Relaxed surfaces of Mg13Al2O16 (R-3m)

Miller indices refer to the conventional cell with roughly a = 5.9 Å, c = 28.9 Å. A slab's termination, or an adsorbate's site, needn't be the most stable one. Unless it was free, the lattice is the bulk crystal's, which may come from another functional.

A (10-14) slab (6 Al, 39 Mg and 48 O atoms), relaxed in r2SCAN with the first 31 atoms held:
93
Lattice="5.9092 0 0 0 11.793 0 0 0 24.9793" pbc="T T F"
O 2.955 2.949 11.334
Mg 1.477 1.455 11.544
Mg 4.432 1.455 11.544
O 0 2.927 11.546
O 2.955 5.875 11.545
Mg 1.477 7.352 11.544
Mg 4.432 7.352 11.544
O 0 8.828 11.543
O 2.955 8.807 11.49
Mg 1.442 10.349 11.485
Mg 4.467 10.349 11.485
O 2.955 11.776 11.542
Mg 1.512 4.354 11.604
Mg 4.397 4.354 11.604
O 0 5.897 11.598
O 0 11.754 11.754
Al 0 0.004 13.619
Mg 2.955 0.071 13.621
O 1.339 1.303 13.645
O 4.57 1.303 13.645
Mg 0 2.936 13.631
O 1.339 4.568 13.617
O 4.57 4.568 13.617
Mg 2.955 5.8 13.641
Al 0 5.867 13.643
O 1.43 7.329 13.618
O 4.479 7.329 13.618
Mg 0 8.832 13.631
Mg 2.955 8.832 13.631
O 1.43 10.335 13.644
O 4.479 10.335 13.644
O 0 11.762 7.096
O 0 2.935 7.338
O 2.955 5.874 7.318
Mg 1.427 1.388 7.424
Mg 4.482 1.388 7.424
Mg 1.47 4.385 7.389
Mg 4.439 4.385 7.389
O 0 5.879 7.393
Mg 1.471 7.349 7.384
Mg 4.438 7.349 7.384
O 0 8.807 7.352
Mg 1.43 10.358 7.421
Mg 4.479 10.358 7.421
O 2.955 11.763 7.371
O 2.955 2.955 7.489
O 2.955 8.786 7.484
Al 2.955 8.83 9.431
Mg 0 8.898 9.449
O 1.606 1.599 9.451
O 4.303 1.599 9.451
Mg 0 2.837 9.464
Al 2.955 2.896 9.454
O 1.519 4.378 9.461
O 4.39 4.378 9.461
Mg 0 5.845 9.476
Mg 2.955 5.854 9.462
O 1.544 7.388 9.472
O 4.365 7.388 9.472
O 1.621 10.123 9.464
O 4.288 10.123 9.464
Mg 2.955 11.785 9.452
O 0 5.91 15.519
Mg 1.504 1.52 15.65
Mg 4.405 1.52 15.65
O 0 2.946 15.72
Mg 1.476 4.417 15.733
Mg 4.433 4.417 15.733
O 2.955 5.892 15.741
O 0 8.835 15.728
O 2.955 8.873 15.734
Mg 1.467 10.321 15.711
Mg 4.443 10.321 15.711
O 0 11.766 15.664
O 2.955 11.785 15.705
O 2.955 2.911 15.849
Mg 1.441 7.303 15.799
Mg 4.468 7.303 15.799
Al 2.955 8.864 17.649
Al 2.955 2.942 17.671
Mg 0 0.041 17.765
Mg 2.955 0.015 17.778
O 1.54 1.493 17.833
O 4.37 1.493 17.833
Mg 0 3.088 17.84
O 1.651 4.209 17.848
O 4.258 4.209 17.848
O 1.659 7.599 17.824
O 4.25 7.599 17.824
Mg 0 8.724 17.843
O 1.558 10.283 17.811
O 4.351 10.283 17.811
Mg 2.955 5.873 17.886

A (10-17) slab (8 Al, 52 Mg and 64 O atoms), relaxed in r2SCAN with the first 42 atoms held:
124
Lattice="5.9092 0 0 -2.9546 15.333 0 0 0 27.1611" pbc="T T F"
O 2.955 6.755 11.528
O -1.339 14.603 11.517
O 1.339 14.603 11.517
O 0 6.79 11.572
Mg 1.477 5.37 11.975
Mg 4.432 5.37 11.975
Mg 0 13.036 11.975
O 2.955 3.95 12.379
O 0 3.984 12.423
O -1.339 11.469 12.434
O 1.339 11.469 12.434
Mg 2.955 10.277 12.745
Mg 1.512 2.502 12.849
Mg 4.397 2.502 12.849
Al 0 10.212 12.762
O 2.955 1.076 12.972
O 0 1.112 13.181
O -1.43 8.812 13.184
O 1.43 8.812 13.184
Mg 0 7.362 13.581
Mg 2.955 7.362 13.581
Mg -1.477 15.029 13.581
Mg 1.477 15.029 13.581
O 1.43 5.913 13.977
O 4.479 5.913 13.977
O 0 13.612 13.98
O 2.955 13.649 14.189
Mg -1.512 12.223 14.312
Mg 1.512 12.223 14.312
Mg 2.955 4.447 14.416
Al 0 4.512 14.399
O 1.339 3.256 14.727
O 4.57 3.256 14.727
O 0 10.74 14.738
O 2.955 10.775 14.783
Mg 0 1.688 15.186
Mg -1.477 9.355 15.186
Mg 1.477 9.355 15.186
O 1.339 0.121 15.644
O 4.57 0.121 15.644
O 0 7.935 15.589
O 2.955 7.969 15.633
Mg 2.962 14.263 7.228
Mg 1.449 6.732 7.334
O 0.071 5.477 7.531
O -1.577 13.036 7.543
O 1.609 13.02 7.547
O 2.894 5.537 7.716
Mg 4.442 4.295 7.926
Mg 0.028 11.742 7.938
Mg 1.471 4.132 8.026
Al 2.981 11.799 8.13
O 2.959 2.77 8.315
O 1.677 10.528 8.313
O -1.588 10.572 8.345
O -0.006 2.785 8.397
Mg 1.501 1.419 8.816
Mg 4.413 1.447 8.807
Mg 3.065 9.093 8.807
O 0.002 -0.001 8.877
O 1.618 7.476 9.122
O 2.96 0.071 9.3
O 4.251 7.501 9.273
Al 2.99 6.22 9.516
Mg -0.082 6.32 9.484
Mg -1.428 13.826 9.557
Mg 1.453 13.828 9.563
O 2.966 12.449 9.853
O 1.535 4.823 9.995
O 4.368 4.835 9.963
O 0.016 12.45 9.973
Mg -0.002 3.387 10.404
Mg 2.958 3.383 10.399
Mg -1.452 11.044 10.387
Mg 1.478 11.028 10.375
O 1.507 1.931 10.784
O 4.406 1.937 10.785
O 2.955 9.621 10.797
O 0.005 9.654 10.989
Mg -1.448 8.235 11.127
Mg 1.447 8.231 11.092
Mg 0 0.452 11.242
Al 2.956 0.515 11.184
Al 2.956 14.188 15.899
Mg 4.461 6.49 16.04
Mg 0 14.286 15.965
Mg 1.446 6.495 16.075
O 0.006 5.07 16.177
O 2.954 5.108 16.361
O -1.557 12.824 16.382
O 1.565 12.831 16.385
Mg 1.496 3.689 16.783
Mg 4.443 3.677 16.779
Mg -0.002 11.347 16.769
Mg 2.959 11.359 16.783
O 0.017 2.275 17.178
O -1.538 9.903 17.195
O 1.533 9.918 17.162
O 2.966 2.305 17.338
Mg 1.558 0.897 17.593
Mg 4.372 0.895 17.601
Al 2.992 8.515 17.65
Mg -0.083 8.417 17.684
O 4.25 7.233 17.89
O 1.616 7.263 18.044
O 0.001 14.717 17.962
O 2.961 14.781 18.27
Mg 3.059 5.632 18.363
Mg -1.449 13.333 18.376
Mg 1.451 13.361 18.369
O 4.288 4.169 18.828
O -0.004 11.956 18.754
O 2.964 11.985 18.843
O 1.708 4.214 18.863
Al 2.982 2.839 19.11
Mg 0.039 3.203 19.146
Mg 1.478 10.621 19.137
Mg -1.466 10.459 19.236
O 2.898 9.209 19.441
O 1.516 1.734 19.619
O 4.423 1.718 19.625
O 0.074 9.272 19.628
Mg 1.453 8.019 19.831
Mg 0.019 0.63 19.873
